Relaxed structures from a DFT study of an adlayer of SiCl on Ir(111)

They can include metastable forms and reference structures, such as a clean host or a free molecule. Learned potentials proposed many of the starting structures, and made any amorphous part.

A slab (Cl11Ir96Si11), relaxed in rev-vdW-DF2 with the first 64 atoms held:
118
Lattice="10.9144 0 0 -5.4572 9.4522 0 0 0 30" pbc="T T F"
Ir 1.364 0.788 6
Ir 4.093 0.788 6
Ir 6.822 0.788 6
Ir 9.55 0.788 6
Ir 0 3.151 6
Ir 2.729 3.151 6
Ir 5.457 3.151 6
Ir 8.186 3.151 6
Ir -1.364 5.514 6
Ir 1.364 5.514 6
Ir 4.093 5.514 6
Ir 6.822 5.514 6
Ir -2.729 7.877 6
Ir 0 7.877 6
Ir 2.729 7.877 6
Ir 5.457 7.877 6
Ir 0 0 8.228
Ir 2.729 0 8.228
Ir 5.457 0 8.228
Ir 8.186 0 8.228
Ir -1.364 2.363 8.228
Ir 1.364 2.363 8.228
Ir 4.093 2.363 8.228
Ir 6.822 2.363 8.228
Ir -2.729 4.726 8.228
Ir 0 4.726 8.228
Ir 2.729 4.726 8.228
Ir 5.457 4.726 8.228
Ir -4.093 7.089 8.228
Ir -1.364 7.089 8.228
Ir 1.364 7.089 8.228
Ir 4.093 7.089 8.228
Ir 0 1.575 10.456
Ir 2.729 1.575 10.456
Ir 5.457 1.575 10.456
Ir 8.186 1.575 10.456
Ir -1.364 3.938 10.456
Ir 1.364 3.938 10.456
Ir 4.093 3.938 10.456
Ir 6.822 3.938 10.456
Ir -2.729 6.301 10.456
Ir 0 6.301 10.456
Ir 2.729 6.301 10.456
Ir 5.457 6.301 10.456
Ir -4.093 8.665 10.456
Ir -1.364 8.665 10.456
Ir 1.364 8.665 10.456
Ir 4.093 8.665 10.456
Ir 1.364 0.788 12.684
Ir 4.093 0.788 12.684
Ir 6.822 0.788 12.684
Ir 9.55 0.788 12.684
Ir 0 3.151 12.684
Ir 2.729 3.151 12.684
Ir 5.457 3.151 12.684
Ir 8.186 3.151 12.684
Ir -1.364 5.514 12.684
Ir 1.364 5.514 12.684
Ir 4.093 5.514 12.684
Ir 6.822 5.514 12.684
Ir -2.729 7.877 12.684
Ir 0 7.877 12.684
Ir 2.729 7.877 12.684
Ir 5.457 7.877 12.684
Ir 8.185 0.004 14.912
Ir -1.363 2.373 14.905
Ir 1.373 2.36 14.886
Ir 4.092 2.359 14.888
Ir 6.825 2.378 14.902
Ir -0.006 4.724 14.896
Ir 2.729 4.721 14.912
Ir 5.46 4.725 14.898
Ir 8.188 4.721 14.895
Ir -4.084 7.085 14.895
Ir -1.363 7.089 14.893
Ir 1.355 7.078 14.917
Ir 4.109 7.082 14.914
Ir -5.439 9.449 14.892
Ir -2.729 9.445 14.897
Ir -0.017 9.449 14.893
Ir -2.717 6.292 17.034
Ir -0.01 1.549 17.053
Ir 5.489 1.55 17.052
Ir 2.74 6.306 17.083
Ir 2.744 1.556 17.187
Ir -1.37 3.913 17.25
Ir 1.38 3.909 17.203
Ir 4.1 3.909 17.195
Ir 0.026 6.307 17.249
Ir 5.456 6.308 17.244
Ir 1.371 8.624 17.194
Ir 4.114 8.625 17.201
Ir 8.199 1.594 17.268
Ir 6.851 3.91 17.26
Ir -4.109 8.642 17.267
Ir -1.318 8.639 17.283
Si 2.738 0.048 18.933
Si 6.676 0.87 18.946
Si 9.714 0.871 18.95
Si 2.741 3.108 18.906
Si 0.067 4.673 18.928
Si 5.408 4.676 18.924
Si 2.739 8.394 19.145
Si 8.2 4.223 19.181
Si -0.876 7.319 19.198
Si 6.36 7.322 19.189
Cl 2.74 6.372 19.849
Si -2.717 6.309 20.179
Cl -0.186 1.408 20.659
Cl 5.662 1.408 20.655
Cl 8.197 3.036 20.904
Cl 2.741 3.119 20.938
Cl 0.213 7.835 20.931
Cl 5.27 7.836 20.924
Cl 2.739 0.003 20.984
Cl 0.081 4.662 20.975
Cl 5.401 4.665 20.97
Cl -2.72 6.285 22.265

A slab (Cl11Ir96Si11), relaxed in rev-vdW-DF2 with the first 64 atoms held:
118
Lattice="10.9144 0 0 -5.4572 9.4522 0 0 0 30" pbc="T T F"
Ir 1.364 0.788 6
Ir 4.093 0.788 6
Ir 6.822 0.788 6
Ir 9.55 0.788 6
Ir 0 3.151 6
Ir 2.729 3.151 6
Ir 5.457 3.151 6
Ir 8.186 3.151 6
Ir -1.364 5.514 6
Ir 1.364 5.514 6
Ir 4.093 5.514 6
Ir 6.822 5.514 6
Ir -2.729 7.877 6
Ir 0 7.877 6
Ir 2.729 7.877 6
Ir 5.457 7.877 6
Ir 0 0 8.228
Ir 2.729 0 8.228
Ir 5.457 0 8.228
Ir 8.186 0 8.228
Ir -1.364 2.363 8.228
Ir 1.364 2.363 8.228
Ir 4.093 2.363 8.228
Ir 6.822 2.363 8.228
Ir -2.729 4.726 8.228
Ir 0 4.726 8.228
Ir 2.729 4.726 8.228
Ir 5.457 4.726 8.228
Ir -4.093 7.089 8.228
Ir -1.364 7.089 8.228
Ir 1.364 7.089 8.228
Ir 4.093 7.089 8.228
Ir 0 1.575 10.456
Ir 2.729 1.575 10.456
Ir 5.457 1.575 10.456
Ir 8.186 1.575 10.456
Ir -1.364 3.938 10.456
Ir 1.364 3.938 10.456
Ir 4.093 3.938 10.456
Ir 6.822 3.938 10.456
Ir -2.729 6.301 10.456
Ir 0 6.301 10.456
Ir 2.729 6.301 10.456
Ir 5.457 6.301 10.456
Ir -4.093 8.665 10.456
Ir -1.364 8.665 10.456
Ir 1.364 8.665 10.456
Ir 4.093 8.665 10.456
Ir 1.364 0.788 12.684
Ir 4.093 0.788 12.684
Ir 6.822 0.788 12.684
Ir 9.55 0.788 12.684
Ir 0 3.151 12.684
Ir 2.729 3.151 12.684
Ir 5.457 3.151 12.684
Ir 8.186 3.151 12.684
Ir -1.364 5.514 12.684
Ir 1.364 5.514 12.684
Ir 4.093 5.514 12.684
Ir 6.822 5.514 12.684
Ir -2.729 7.877 12.684
Ir 0 7.877 12.684
Ir 2.729 7.877 12.684
Ir 5.457 7.877 12.684
Ir 8.184 0.001 14.939
Ir 1.376 2.368 14.886
Ir 4.087 2.367 14.887
Ir 6.832 2.372 14.909
Ir 9.545 2.367 14.912
Ir -0.006 4.73 14.896
Ir 2.731 4.713 14.886
Ir 5.462 4.729 14.895
Ir 8.187 4.716 14.894
Ir -4.095 7.09 14.894
Ir -1.355 7.093 14.894
Ir 1.358 7.092 14.912
Ir 4.105 7.095 14.908
Ir -2.729 9.446 14.895
Ir -0.003 9.439 14.908
Ir 5.459 9.439 14.908
Ir 0 1.565 17.033
Ir 5.477 1.564 17.033
Ir -2.719 6.296 17.024
Ir 2.738 6.307 17.033
Ir 2.742 1.577 17.188
Ir 1.382 3.928 17.198
Ir 4.098 3.925 17.187
Ir 5.464 6.314 17.246
Ir -4.101 8.652 17.246
Ir -1.368 3.919 17.254
Ir 6.851 3.917 17.264
Ir 0.015 6.314 17.254
Ir -1.331 8.65 17.264
Ir 8.2 1.586 17.359
Ir 1.362 8.647 17.362
Ir 4.123 8.647 17.372
Si 2.734 0.064 18.923
Si 6.559 0.938 18.934
Si 9.831 0.941 18.938
Si 2.743 3.142 18.903
Si 0.069 4.686 18.929
Si 5.404 4.688 18.922
Si 2.736 7.555 18.938
Si 8.2 4.212 19.186
Si -0.912 7.334 19.186
Si 6.39 7.338 19.174
Si -2.721 6.296 20.162
Cl -0.312 1.386 20.776
Cl 5.783 1.386 20.769
Cl 2.736 6.665 20.777
Cl 2.74 3.144 20.931
Cl 2.736 0.082 20.965
Cl 8.194 3.119 20.962
Cl 0.089 4.674 20.972
Cl 5.389 4.678 20.965
Cl 0.03 7.884 20.962
Cl 5.444 7.883 20.951
Cl -2.725 6.298 22.248

A slab (Cl11Ir96Si11), relaxed in rev-vdW-DF2 with the first 64 atoms held:
118
Lattice="10.9144 0 0 -5.4572 9.4522 0 0 0 30" pbc="T T F"
Ir 1.364 0.788 6
Ir 4.093 0.788 6
Ir 6.822 0.788 6
Ir 9.55 0.788 6
Ir 0 3.151 6
Ir 2.729 3.151 6
Ir 5.457 3.151 6
Ir 8.186 3.151 6
Ir -1.364 5.514 6
Ir 1.364 5.514 6
Ir 4.093 5.514 6
Ir 6.822 5.514 6
Ir -2.729 7.877 6
Ir 0 7.877 6
Ir 2.729 7.877 6
Ir 5.457 7.877 6
Ir 0 0 8.228
Ir 2.729 0 8.228
Ir 5.457 0 8.228
Ir 8.186 0 8.228
Ir -1.364 2.363 8.228
Ir 1.364 2.363 8.228
Ir 4.093 2.363 8.228
Ir 6.822 2.363 8.228
Ir -2.729 4.726 8.228
Ir 0 4.726 8.228
Ir 2.729 4.726 8.228
Ir 5.457 4.726 8.228
Ir -4.093 7.089 8.228
Ir -1.364 7.089 8.228
Ir 1.364 7.089 8.228
Ir 4.093 7.089 8.228
Ir 0 1.575 10.456
Ir 2.729 1.575 10.456
Ir 5.457 1.575 10.456
Ir 8.186 1.575 10.456
Ir -1.364 3.938 10.456
Ir 1.364 3.938 10.456
Ir 4.093 3.938 10.456
Ir 6.822 3.938 10.456
Ir -2.729 6.301 10.456
Ir 0 6.301 10.456
Ir 2.729 6.301 10.456
Ir 5.457 6.301 10.456
Ir -4.093 8.665 10.456
Ir -1.364 8.665 10.456
Ir 1.364 8.665 10.456
Ir 4.093 8.665 10.456
Ir 1.364 0.788 12.684
Ir 4.093 0.788 12.684
Ir 6.822 0.788 12.684
Ir 9.55 0.788 12.684
Ir 0 3.151 12.684
Ir 2.729 3.151 12.684
Ir 5.457 3.151 12.684
Ir 8.186 3.151 12.684
Ir -1.364 5.514 12.684
Ir 1.364 5.514 12.684
Ir 4.093 5.514 12.684
Ir 6.822 5.514 12.684
Ir -2.729 7.877 12.684
Ir 0 7.877 12.684
Ir 2.729 7.877 12.684
Ir 5.457 7.877 12.684
Ir 0 -0.001 14.914
Ir 5.472 0.001 14.893
Ir 4.102 2.346 14.878
Ir 1.351 2.355 14.88
Ir 6.813 2.361 14.895
Ir 9.539 2.366 14.915
Ir -2.712 4.73 14.874
Ir 0.005 4.737 14.893
Ir 2.73 4.729 14.878
Ir 5.468 4.717 14.891
Ir -4.083 7.085 14.902
Ir -1.35 7.084 14.906
Ir 1.356 7.083 14.907
Ir 4.095 7.085 14.902
Ir -2.723 9.447 14.894
Ir 2.725 9.448 14.906
Ir 1.394 3.913 17.041
Ir 2.67 1.553 17.147
Ir 4.077 3.93 17.139
Ir 6.821 3.986 17.137
Ir -1.364 8.686 17.125
Ir 8.199 1.577 17.193
Ir -1.342 3.918 17.195
Ir -2.747 6.336 17.167
Ir 2.768 6.262 17.21
Ir 5.481 6.299 17.223
Ir 1.436 8.633 17.166
Ir -0.025 1.619 17.322
Ir -4.057 8.651 17.286
Ir 4.099 8.653 17.259
Ir 5.453 1.59 17.36
Ir 0.013 6.284 17.585
Si 3.846 2.443 18.886
Si 6.932 2.502 18.925
Si 0.197 4.307 18.918
Si -2.715 4.781 18.884
Si 4.151 5.375 18.908
Si 0.067 9.321 18.907
Si 1.393 0.845 18.968
Si 9.41 0.779 18.97
Si 1.672 7.148 18.999
Si -1.7 7.343 18.965
Si 5.5 7.814 18.975
Cl -2.297 7.96 20.838
Cl 3.725 2.202 20.895
Cl 6.691 2.724 20.945
Cl 0.524 4.113 20.933
Cl -2.485 5.027 20.923
Cl 4.346 5.018 20.904
Cl 0.299 9.386 20.941
Cl 9.009 0.74 20.98
Cl 1.141 1.02 20.992
Cl 2.032 7.008 21.01
Cl 5.536 7.659 21.02

A slab (Cl11Ir96Si11), relaxed in rev-vdW-DF2 with the first 64 atoms held:
118
Lattice="10.9144 0 0 -5.4572 9.4522 0 0 0 30" pbc="T T F"
Ir 1.364 0.788 6
Ir 4.093 0.788 6
Ir 6.822 0.788 6
Ir 9.55 0.788 6
Ir 0 3.151 6
Ir 2.729 3.151 6
Ir 5.457 3.151 6
Ir 8.186 3.151 6
Ir -1.364 5.514 6
Ir 1.364 5.514 6
Ir 4.093 5.514 6
Ir 6.822 5.514 6
Ir -2.729 7.877 6
Ir 0 7.877 6
Ir 2.729 7.877 6
Ir 5.457 7.877 6
Ir 0 0 8.228
Ir 2.729 0 8.228
Ir 5.457 0 8.228
Ir 8.186 0 8.228
Ir -1.364 2.363 8.228
Ir 1.364 2.363 8.228
Ir 4.093 2.363 8.228
Ir 6.822 2.363 8.228
Ir -2.729 4.726 8.228
Ir 0 4.726 8.228
Ir 2.729 4.726 8.228
Ir 5.457 4.726 8.228
Ir -4.093 7.089 8.228
Ir -1.364 7.089 8.228
Ir 1.364 7.089 8.228
Ir 4.093 7.089 8.228
Ir 0 1.575 10.456
Ir 2.729 1.575 10.456
Ir 5.457 1.575 10.456
Ir 8.186 1.575 10.456
Ir -1.364 3.938 10.456
Ir 1.364 3.938 10.456
Ir 4.093 3.938 10.456
Ir 6.822 3.938 10.456
Ir -2.729 6.301 10.456
Ir 0 6.301 10.456
Ir 2.729 6.301 10.456
Ir 5.457 6.301 10.456
Ir -4.093 8.665 10.456
Ir -1.364 8.665 10.456
Ir 1.364 8.665 10.456
Ir 4.093 8.665 10.456
Ir 1.364 0.788 12.684
Ir 4.093 0.788 12.684
Ir 6.822 0.788 12.684
Ir 9.55 0.788 12.684
Ir 0 3.151 12.684
Ir 2.729 3.151 12.684
Ir 5.457 3.151 12.684
Ir 8.186 3.151 12.684
Ir -1.364 5.514 12.684
Ir 1.364 5.514 12.684
Ir 4.093 5.514 12.684
Ir 6.822 5.514 12.684
Ir -2.729 7.877 12.684
Ir 0 7.877 12.684
Ir 2.729 7.877 12.684
Ir 5.457 7.877 12.684
Ir 0.012 0.001 14.939
Ir 2.733 0.01 14.945
Ir 4.083 2.346 14.897
Ir -1.346 2.369 14.912
Ir 1.381 2.353 14.919
Ir 6.826 2.361 14.881
Ir 0.002 4.724 14.9
Ir 2.72 4.731 14.855
Ir 5.453 4.73 14.882
Ir 8.19 4.713 14.874
Ir -4.079 7.09 14.908
Ir -1.366 7.091 14.899
Ir 1.379 7.093 14.917
Ir 4.088 7.094 14.909
Ir 0.002 9.437 14.902
Ir 2.735 9.445 14.906
Ir 4.08 3.937 17.046
Ir 5.455 1.561 17.107
Ir 8.195 1.626 17.08
Ir 1.373 3.957 17.094
Ir -0.024 6.291 17.088
Ir 5.502 6.285 17.082
Ir 0.034 1.571 17.199
Ir 6.742 3.889 17.172
Ir -2.723 6.267 17.17
Ir -1.344 8.678 17.221
Ir -1.304 3.907 17.272
Ir -4.064 8.699 17.274
Ir 1.352 8.721 17.274
Ir 4.151 8.714 17.256
Ir 2.748 6.331 17.367
Si 8.236 0.273 18.9
Si 5.245 3.138 18.949
Si 8.11 4.617 18.873
Si 1.042 7.112 18.919
Si 4.473 7.116 18.921
Si -2.677 7.744 18.913
Si 4.304 0.742 19.034
Si 0.282 3.135 18.997
Si 2.728 4.693 18.969
Si 1.376 0.825 19.076
Ir 2.925 2.556 19.681
Cl 0.467 0.128 20.81
Cl 5.254 0.132 20.776
Cl 7.575 4.401 20.837
Cl 8.302 0.589 20.913
Cl -0.334 3.443 20.93
Cl 4.528 6.628 20.92
Cl 1.095 6.654 20.921
Cl -2.559 7.471 20.925
Si 3.178 2.616 22.028
Cl 5.141 3.044 22.613
Cl 2.149 4.148 23
Cl 2.711 0.929 23.137
